Relaxed structures from a DFT study of interstitial F in amorphous InGaZnO4 of low density (4.75 g/cm³)

They can include metastable forms and reference structures, such as a clean host or a free molecule. Learned potentials proposed many of the starting structures, and made any amorphous part.

A periodic cell (24 Ga, 24 In, 96 O and 24 Zn atoms), relaxed in r2SCAN:
168
Lattice="13.9141 0 0 0 13.9141 0 0 0 13.9141" pbc="T T T"
O 11.94 2.135 0.044
O 11.021 8.782 0.169
O 6.365 9.165 0.199
In 11.05 10.95 0.245
Zn 5.048 1.407 0.275
O 3.632 5.898 0.264
Zn 2.275 9.9 0.291
In 7.298 7.262 0.521
O 4.186 13.61 0.528
O 7.076 1.572 0.578
In 13.234 8.48 0.741
O 1.4 8.275 0.82
O 6.844 12.458 0.81
O 0.32 5.62 0.921
O 12.93 10.579 1.091
O 9.235 11.305 1.152
Zn 8.098 13.885 1.16
O 9.85 0.745 1.266
Zn 9.347 4.865 1.31
Zn 2.144 6.525 1.377
O 4.916 3.178 1.499
O 11.246 4.274 1.457
O 8.972 6.703 1.687
Ga 5.217 12.626 1.651
Zn 10.387 7.979 1.943
Zn 5.432 9.08 1.876
Zn 6.739 2.851 2.061
Zn 12.691 5.478 2.062
O 1.987 10.9 2.078
In 11.2 2.196 2.208
O 12.251 7.466 2.293
O 6.282 7.352 2.442
O 8.064 4.218 2.626
O 4.934 10.965 2.649
O 3.833 8.499 2.793
In 0.016 11.239 2.762
Zn 4.12 4.068 2.994
O 2.915 5.673 3.014
Ga 9.332 11.001 2.979
Zn 7.63 6.122 3.201
O 9.572 9.193 3.204
Ga 3.198 10.17 3.241
O 12.973 2.254 3.331
O 5.629 13.407 3.307
O 10.819 11.796 3.66
O 6.982 2.019 3.833
In 4.68 6.934 3.93
O 10.021 2.45 3.961
O 12.472 5.274 3.953
O 7.842 11.435 3.997
Ga 6.052 11.737 4.01
O 13.712 12.791 4.058
Ga 8.354 3.214 4.187
O 5.637 5.079 4.178
Zn 12.637 7.188 4.282
O 3.913 2.811 4.494
Ga 1.828 5.751 4.545
O 0.746 7.238 4.549
O 13.813 10.028 4.459
Ga 13.155 3.745 4.578
In 5.313 1.212 4.729
In 13.536 0.817 4.811
O 8.548 6.691 4.76
O 1.043 4.146 4.873
O 2.743 9.889 4.987
In 9.558 8.408 5.117
Ga 1.194 8.91 5.122
Ga 11.168 12.325 5.326
O 11.731 0.117 5.633
O 3.327 6.075 5.619
O 11.551 8.128 5.552
O 5.458 11.015 5.592
Zn 2.195 2.805 5.688
Zn 0.121 11.672 5.676
O 1.378 1.131 5.753
O 8.2 4.071 5.775
O 4.293 13.704 5.799
In 10.72 1.927 5.87
In 4.721 4.281 5.933
O 5.699 7.428 5.873
O 12.571 2.749 5.991
Zn 8.148 11.328 5.959
In 7.379 6.039 6.293
O 8.101 9.401 6.301
O 12.245 11.229 6.555
O 9.75 12.229 6.582
Zn 12.577 9.209 6.71
O 1.585 12.214 6.673
Zn 2.525 13.87 6.738
O 5.707 2.107 6.771
In 5.879 9.296 6.773
Ga 5.294 12.534 6.763
O 7.09 12.787 6.799
O 9.023 1.496 6.88
O 0.833 9.139 6.946
Zn 3.91 7.093 7.124
O 3.268 3.453 7.205
In 2.7 10.638 7.273
In 7.502 2.932 7.38
O 6.099 4.83 7.483
O 3.915 8.995 7.552
O 8.585 6.728 7.91
In 8.584 13.683 7.911
Ga 4.306 2.233 8.087
O 4.251 11.867 8.089
Zn 8.449 8.671 8.218
In 10.934 11.427 8.209
O 3.439 0.684 8.456
O 10.15 9.462 8.461
O 12.815 8.743 8.68
O 6.718 9.456 8.711
Ga 0.686 9.069 8.821
O 8.65 3.649 8.899
O 4.085 6.605 8.939
Ga 8.641 5.471 9.246
O 1.576 10.654 9.2
O 9.836 12.793 9.313
O 7.76 0.849 9.526
O 5.11 3.006 9.581
In 5.299 5.145 9.637
Ga 11.406 9.113 9.783
O 6.253 12.294 9.755
In 4.289 13.242 9.751
Zn 3.693 8.192 9.861
O 1.591 8.037 10.016
Ga 5.954 10.5 9.997
O 11.612 10.9 10.217
O 7.139 5.816 10.286
Zn 8.7 2.381 10.365
O 4.177 10.017 10.391
O 9.77 5.291 10.706
Ga 2.475 10.742 10.803
Ga 7.159 13.545 10.79
O 10.951 7.97 11.114
O 5.518 0.455 11.208
Ga 5.563 2.325 11.244
In 10.077 11.974 11.204
O 3.045 12.459 11.247
Zn 11.294 6.107 11.378
O 7.227 3.122 11.642
O 4.517 5.116 11.623
Ga 1.088 8.148 11.796
O 6.437 10.281 11.792
O 9.556 1.581 11.934
O 4.066 8.018 12.013
O 8.238 12.731 12.032
In 8.084 5.249 12.074
O 1.598 6.338 12.153
O 1.606 9.876 12.213
Ga 3.441 6.351 12.409
O 12.365 5.01 12.527
O 9.492 10.295 12.454
O 13.381 7.686 12.646
Ga 9.935 8.496 12.573
Ga 5.021 9.447 12.65
O 4.567 2.544 12.751
O 8.604 7.297 12.77
O 11.245 12.591 12.858
Zn 3.758 12.504 12.98
Ga 0.025 5.911 13.084
Zn 8.246 2.374 13.173
In 10.741 0.606 13.272
O 9.455 4.061 13.402
In 7.674 11.061 13.375
Ga 11.329 3.812 13.528
In 4.976 4.384 13.638
O 3.994 10.657 13.63
O 6.826 5.343 13.764

A periodic cell (1 F, 24 Ga, 24 In, 96 O and 24 Zn atoms, charge -1), relaxed in r2SCAN:
169
Lattice="13.9141 0 0 0 13.9141 0 0 0 13.9141" pbc="T T T"
O 11.945 2.136 0.046
O 11.029 8.789 0.144
Zn 5.05 1.385 0.231
O 6.381 9.179 0.183
In 11.059 10.959 0.243
O 3.662 5.957 0.257
Zn 2.121 10.145 0.267
In 7.296 7.28 0.496
O 4.165 13.642 0.536
O 7.083 1.583 0.551
In 13.247 8.487 0.724
O 1.405 8.378 0.807
O 6.844 12.453 0.815
O 0.346 5.674 0.928
O 12.891 10.559 1.148
O 9.241 11.32 1.139
Zn 8.084 13.887 1.149
O 9.841 0.757 1.255
Zn 9.359 4.883 1.295
O 11.258 4.282 1.45
Zn 2.189 6.651 1.369
O 4.921 3.204 1.487
Ga 5.177 12.596 1.597
O 8.979 6.721 1.664
Zn 5.389 9.081 1.816
Zn 10.393 8.001 1.921
Zn 6.742 2.86 2.031
Zn 12.705 5.493 2.047
In 11.201 2.2 2.199
O 2.016 10.905 2.235
O 12.247 7.47 2.275
O 6.284 7.35 2.418
O 8.072 4.229 2.607
O 4.948 10.947 2.649
In 0.05 11.275 2.749
O 3.84 8.476 2.8
Zn 4.119 4.082 2.979
O 2.925 5.691 2.991
Ga 9.335 11.023 2.965
Zn 7.645 6.143 3.174
O 9.587 9.214 3.191
O 12.969 2.258 3.336
Ga 3.237 10.143 3.304
O 5.615 13.405 3.269
O 10.801 11.839 3.658
O 6.983 2.027 3.806
O 10.02 2.457 3.947
O 12.476 5.283 3.939
In 4.705 6.933 3.924
O 7.848 11.452 3.986
Ga 6.058 11.75 3.979
O 13.653 12.797 4.074
Ga 8.351 3.224 4.167
O 5.653 5.077 4.181
Zn 12.641 7.202 4.258
O 3.913 2.813 4.473
Ga 1.842 5.757 4.52
O 0.75 7.237 4.524
O 13.834 10.042 4.459
Ga 13.161 3.758 4.569
In 5.31 1.206 4.684
O 8.557 6.703 4.742
In 13.533 0.824 4.821
O 1.053 4.151 4.854
O 2.796 9.811 5.05
In 9.564 8.424 5.1
Ga 1.2 8.906 5.112
Ga 11.184 12.347 5.32
O 11.555 8.135 5.536
O 3.336 6.071 5.608
O 5.47 11.03 5.576
O 11.729 0.142 5.662
Zn 2.204 2.805 5.67
Zn 0.13 11.669 5.669
O 1.375 1.136 5.767
O 8.219 4.075 5.76
O 4.3 13.719 5.788
In 10.717 1.954 5.862
In 4.732 4.273 5.924
O 5.713 7.439 5.865
Zn 8.152 11.343 5.942
O 12.566 2.782 5.993
In 7.39 6.045 6.274
O 8.109 9.413 6.284
O 12.249 11.238 6.548
O 1.61 12.209 6.642
O 9.756 12.237 6.574
O 5.713 2.125 6.743
Zn 12.593 9.216 6.689
Zn 2.538 13.871 6.742
In 5.881 9.311 6.762
Ga 5.299 12.545 6.754
O 7.096 12.802 6.785
O 9.022 1.505 6.865
O 0.814 9.114 6.928
Zn 3.921 7.096 7.109
O 3.274 3.449 7.191
In 2.714 10.629 7.269
In 7.508 2.944 7.37
O 6.117 4.837 7.468
O 3.935 8.99 7.574
O 8.6 6.734 7.892
In 8.595 13.688 7.897
Ga 4.32 2.234 8.074
O 4.254 11.88 8.075
Zn 8.449 8.679 8.203
In 10.936 11.429 8.199
O 3.46 0.686 8.449
O 10.148 9.468 8.453
O 12.809 8.739 8.667
O 6.728 9.476 8.695
Ga 0.69 9.034 8.799
O 8.678 3.659 8.878
O 4.099 6.608 8.923
Ga 8.666 5.48 9.233
O 1.576 10.621 9.162
O 9.845 12.8 9.304
O 7.788 0.862 9.51
O 5.128 3.029 9.559
In 5.314 5.164 9.631
O 6.264 12.307 9.736
Zn 3.702 8.212 9.836
Ga 11.408 9.118 9.771
In 4.287 13.24 9.776
O 1.587 7.957 9.949
Ga 5.955 10.514 9.989
O 11.608 10.904 10.209
Zn 8.724 2.39 10.349
O 7.163 5.824 10.269
O 4.176 10.045 10.369
O 9.797 5.303 10.694
Ga 2.462 10.773 10.776
Ga 7.162 13.561 10.772
O 10.951 7.977 11.101
O 5.542 0.498 11.164
Ga 5.584 2.354 11.225
In 10.069 11.975 11.196
O 3.012 12.479 11.212
Zn 11.317 6.122 11.388
O 7.256 3.139 11.618
O 4.529 5.124 11.616
Ga 1.095 8.117 11.734
O 6.439 10.277 11.774
O 9.588 1.604 11.924
O 4.131 8.02 11.95
O 8.237 12.748 12.021
In 8.1 5.258 12.06
O 1.624 6.326 12.146
O 1.625 9.814 12.117
Ga 3.472 6.387 12.395
O 9.478 10.303 12.443
O 12.386 5.004 12.527
O 13.39 7.668 12.617
Ga 9.934 8.51 12.557
Ga 4.972 9.51 12.632
O 4.596 2.569 12.738
O 8.616 7.297 12.754
O 11.237 12.593 12.846
Ga 0.051 5.915 13.084
Zn 3.293 12.528 13.13
Zn 8.261 2.381 13.156
In 10.747 0.605 13.269
O 9.47 4.072 13.391
In 7.649 11.066 13.361
Ga 11.341 3.814 13.522
In 4.979 4.407 13.637
O 6.84 5.35 13.75
O 4.002 10.67 13.672
F 1.525 12.062 13.771

A periodic cell (1 F, 24 Ga, 24 In, 96 O and 24 Zn atoms, charge -1), relaxed in HSE06:
169
Lattice="13.9141 0 0 0 13.9141 0 0 0 13.9141" pbc="T T T"
O 11.968 2.142 0.039
O 11.025 8.813 0.137
Zn 5.044 1.401 0.241
O 3.633 5.925 0.243
O 6.376 9.16 0.185
In 11.064 10.97 0.245
Zn 2.118 10.12 0.264
In 7.296 7.27 0.487
O 4.189 13.635 0.535
O 7.097 1.591 0.559
In 13.238 8.496 0.725
O 1.382 8.357 0.813
O 6.865 12.449 0.805
O 0.337 5.626 0.906
O 9.26 11.314 1.147
Zn 8.104 13.902 1.144
O 9.878 0.762 1.243
O 12.884 10.559 1.16
Zn 9.367 4.883 1.292
O 11.257 4.263 1.444
Zn 2.151 6.6 1.357
O 4.922 3.217 1.48
O 8.984 6.725 1.646
Ga 5.208 12.61 1.603
Zn 5.427 9.081 1.849
Zn 10.393 8.016 1.914
Zn 6.737 2.865 2.039
Zn 12.702 5.484 2.043
In 11.214 2.198 2.201
O 2.023 10.879 2.23
O 12.248 7.463 2.257
O 6.295 7.331 2.409
O 8.081 4.23 2.608
O 4.963 10.962 2.653
In 0.072 11.271 2.739
O 3.888 8.491 2.851
Zn 4.105 4.077 2.984
O 2.912 5.693 3.001
Ga 9.345 11.027 2.971
Zn 7.677 6.157 3.168
O 9.596 9.219 3.201
Ga 3.251 10.149 3.309
O 5.632 13.411 3.274
O 12.962 2.258 3.358
O 10.791 11.85 3.683
O 6.978 2.036 3.817
O 10.021 2.442 3.943
O 12.486 5.279 3.935
In 4.717 6.923 3.931
O 7.856 11.457 3.989
Ga 6.07 11.759 3.985
O 13.703 12.801 4.045
Ga 8.359 3.22 4.161
O 5.625 5.069 4.183
Zn 12.642 7.196 4.258
O 13.832 10.051 4.445
O 3.915 2.807 4.483
Ga 1.843 5.769 4.535
O 0.754 7.248 4.541
Ga 13.16 3.765 4.595
In 5.312 1.218 4.697
In 13.554 0.808 4.79
O 8.553 6.712 4.755
O 1.049 4.167 4.874
O 2.769 9.852 5.043
In 9.561 8.425 5.098
Ga 1.192 8.923 5.112
Ga 11.178 12.354 5.339
O 11.544 8.136 5.531
O 11.754 0.147 5.636
O 3.342 6.075 5.612
O 5.507 11.042 5.587
Zn 2.194 2.812 5.683
O 8.219 4.081 5.746
Zn 0.129 11.671 5.659
O 1.367 1.139 5.761
O 4.324 13.725 5.792
In 10.732 1.946 5.85
In 4.726 4.278 5.926
O 5.73 7.446 5.86
O 12.54 2.816 6.014
Zn 8.154 11.356 5.95
In 7.389 6.047 6.277
O 8.124 9.418 6.284
O 12.241 11.244 6.559
O 9.763 12.248 6.592
Zn 12.581 9.21 6.695
O 1.6 12.206 6.654
Zn 2.539 13.866 6.736
O 5.726 2.127 6.757
In 5.888 9.312 6.755
Ga 5.314 12.552 6.766
O 7.109 12.801 6.83
O 9.048 1.51 6.869
O 0.793 9.111 6.925
Zn 3.924 7.112 7.109
O 3.285 3.449 7.19
In 7.522 2.949 7.343
In 2.713 10.642 7.279
O 6.115 4.84 7.449
O 3.939 9.011 7.526
O 8.581 6.728 7.898
In 8.623 13.699 7.9
Ga 4.329 2.241 8.08
O 4.233 11.908 8.064
Zn 8.448 8.682 8.203
In 10.943 11.431 8.211
O 3.466 0.697 8.453
O 10.139 9.487 8.478
O 12.799 8.743 8.676
O 6.72 9.485 8.686
Ga 0.679 9.031 8.791
O 8.661 3.648 8.869
O 4.108 6.614 8.921
Ga 8.645 5.464 9.225
O 1.575 10.606 9.161
O 9.874 12.81 9.305
O 7.804 0.833 9.515
O 5.115 3.045 9.566
In 5.3 5.166 9.635
Ga 11.403 9.125 9.781
O 6.213 12.29 9.759
In 4.261 13.244 9.778
O 1.559 7.951 9.949
Zn 3.677 8.187 9.868
Ga 5.934 10.495 9.995
O 11.604 10.907 10.216
Zn 8.726 2.37 10.348
O 7.149 5.801 10.268
O 4.157 10.024 10.35
O 9.777 5.305 10.682
Ga 2.457 10.764 10.776
Ga 7.139 13.544 10.755
O 5.535 0.509 11.134
O 10.955 7.981 11.109
Ga 5.588 2.358 11.219
In 10.07 11.982 11.195
O 3.007 12.468 11.211
Zn 11.309 6.112 11.354
O 7.265 3.128 11.612
O 4.509 5.124 11.61
Ga 1.071 8.111 11.732
O 6.422 10.26 11.78
O 9.615 1.602 11.937
O 4.12 8.008 11.966
O 8.224 12.727 11.989
In 8.099 5.263 12.052
O 1.605 6.322 12.135
O 1.609 9.803 12.107
Ga 3.449 6.375 12.392
O 9.466 10.308 12.437
O 12.377 4.998 12.509
O 13.385 7.662 12.634
Ga 9.93 8.519 12.556
O 4.611 2.576 12.735
Ga 4.973 9.487 12.655
O 8.619 7.299 12.754
O 11.224 12.596 12.848
Zn 8.272 2.386 13.149
Ga 0.037 5.904 13.074
Zn 3.278 12.518 13.144
In 10.787 0.615 13.266
In 7.648 11.074 13.337
O 9.477 4.082 13.384
Ga 11.343 3.809 13.514
In 4.971 4.411 13.627
O 6.823 5.362 13.717
O 3.985 10.652 13.658
F 1.507 12.06 13.78

A periodic cell (24 Ga, 24 In, 96 O and 24 Zn atoms), relaxed in HSE06:
168
Lattice="13.9141 0 0 0 13.9141 0 0 0 13.9141" pbc="T T T"
O 11.962 2.138 0.035
O 11.02 8.803 0.162
O 6.361 9.142 0.203
In 11.056 10.958 0.243
Zn 5.04 1.422 0.283
O 3.606 5.871 0.252
Zn 2.258 9.878 0.291
In 7.298 7.251 0.511
O 4.207 13.602 0.53
O 7.085 1.583 0.584
In 13.225 8.485 0.744
O 1.378 8.26 0.834
O 6.867 12.456 0.801
O 0.311 5.58 0.902
O 12.927 10.579 1.102
O 9.252 11.29 1.153
Zn 8.113 13.907 1.157
O 9.882 0.752 1.252
Zn 9.355 4.863 1.306
Zn 2.116 6.484 1.373
O 4.915 3.194 1.495
O 11.245 4.253 1.451
O 8.976 6.706 1.668
Ga 5.247 12.634 1.653
Zn 10.385 7.995 1.936
Zn 5.467 9.077 1.904
Zn 6.732 2.858 2.069
Zn 12.686 5.468 2.058
O 1.997 10.888 2.075
In 11.212 2.192 2.209
O 12.249 7.457 2.277
O 6.293 7.331 2.435
O 8.072 4.219 2.628
O 4.949 10.976 2.652
O 3.874 8.51 2.835
In 0.04 11.238 2.753
Zn 4.107 4.064 3.003
O 2.903 5.677 3.027
Ga 9.338 11.003 2.982
Zn 7.664 6.137 3.195
O 9.582 9.198 3.216
Ga 3.212 10.175 3.242
O 5.642 13.411 3.309
O 12.966 2.252 3.35
O 10.803 11.812 3.678
O 6.975 2.027 3.843
O 12.483 5.268 3.949
In 4.691 6.926 3.937
O 10.021 2.435 3.956
O 7.846 11.438 3.996
Ga 6.061 11.748 4.014
O 13.75 12.793 4.032
Ga 8.361 3.21 4.181
O 5.608 5.073 4.188
Zn 12.638 7.179 4.283
O 13.814 10.037 4.445
O 3.914 2.807 4.508
Ga 13.156 3.749 4.601
Ga 1.83 5.762 4.562
O 0.75 7.248 4.569
In 5.313 1.226 4.742
In 13.553 0.803 4.786
O 8.542 6.7 4.775
O 1.04 4.16 4.891
O 2.72 9.921 4.974
In 9.555 8.408 5.117
Ga 1.19 8.926 5.122
Ga 11.165 12.332 5.338
O 11.539 8.128 5.547
O 11.752 0.121 5.61
O 3.331 6.081 5.627
O 5.495 11.03 5.605
Zn 2.183 2.809 5.703
Zn 0.122 11.674 5.666
O 1.37 1.13 5.75
O 8.198 4.075 5.761
O 4.319 13.712 5.805
In 10.733 1.919 5.857
In 4.709 4.289 5.938
O 5.714 7.437 5.868
O 12.55 2.775 6.008
Zn 8.15 11.341 5.963
In 7.374 6.039 6.294
O 8.116 9.406 6.3
O 12.238 11.233 6.56
O 9.759 12.238 6.595
Zn 12.568 9.205 6.711
O 1.581 12.209 6.68
Zn 2.528 13.864 6.735
O 5.719 2.107 6.787
In 5.886 9.299 6.766
Ga 5.309 12.542 6.778
O 7.104 12.782 6.848
O 9.047 1.501 6.882
O 0.821 9.14 6.943
Zn 3.913 7.114 7.127
O 3.275 3.45 7.206
In 2.699 10.65 7.285
In 7.515 2.937 7.354
O 6.094 4.833 7.466
O 3.921 9.02 7.502
O 8.563 6.72 7.914
In 8.616 13.693 7.911
Ga 4.313 2.24 8.094
O 4.228 11.898 8.082
Zn 8.446 8.673 8.217
In 10.941 11.426 8.215
O 3.443 0.695 8.463
O 10.139 9.48 8.486
O 12.805 8.745 8.684
O 6.709 9.467 8.704
Ga 0.675 9.065 8.812
O 8.635 3.638 8.889
O 4.096 6.615 8.94
Ga 8.622 5.455 9.237
O 1.572 10.639 9.2
O 9.871 12.804 9.31
O 7.778 0.82 9.527
O 5.096 3.025 9.589
In 5.286 5.149 9.641
Ga 11.402 9.119 9.79
O 6.199 12.278 9.782
In 4.26 13.247 9.759
Zn 3.669 8.164 9.906
O 1.562 8.03 10.015
Ga 5.934 10.483 10.005
O 11.612 10.903 10.219
O 7.128 5.793 10.285
Zn 8.701 2.36 10.362
O 4.158 10 10.381
O 9.753 5.296 10.692
Ga 2.466 10.735 10.803
Ga 7.137 13.53 10.771
O 10.959 7.972 11.119
O 5.513 0.469 11.179
Ga 5.566 2.332 11.239
In 10.084 11.981 11.198
Zn 11.29 6.096 11.343
O 3.033 12.45 11.252
O 7.236 3.111 11.634
O 4.497 5.117 11.618
Ga 1.063 8.142 11.792
O 6.422 10.266 11.801
O 9.581 1.578 11.946
O 4.061 8.006 12.027
O 8.229 12.709 11.995
In 8.085 5.254 12.065
O 1.581 6.336 12.145
O 1.591 9.863 12.204
Ga 3.42 6.34 12.408
O 9.487 10.3 12.445
O 12.359 5.001 12.51
Ga 9.935 8.503 12.571
O 4.58 2.553 12.749
O 13.377 7.678 12.665
Ga 5.021 9.428 12.673
O 8.609 7.299 12.77
O 11.235 12.594 12.857
Zn 3.732 12.484 12.999
Ga 0.014 5.899 13.075
Zn 8.256 2.379 13.165
In 10.777 0.615 13.267
O 9.462 4.071 13.393
In 7.68 11.071 13.351
Ga 11.333 3.806 13.52
In 4.967 4.388 13.63
O 3.977 10.636 13.623
O 6.81 5.353 13.731
